Relaxed surfaces of La2SI2 (R-3m)

Miller indices refer to the conventional cell with roughly a = 4.3 Å, c = 31.7 Å. A slab's termination, or an adsorbate's site, needn't be the most stable one. Unless it was free, the lattice is the bulk crystal's, which may come from another functional.

A (0001) slab (2 I, 2 La and 1 S atoms), relaxed in r2SCAN+rVV10:
5
Lattice="4.282 0 0 -2.141 3.7084 0 0 0 22.9665" pbc="T T F"
I 0 0 7.82
La 2.141 1.236 9.958
S 0 2.472 11.483
La 0 0 13.008
I 2.141 1.236 15.146
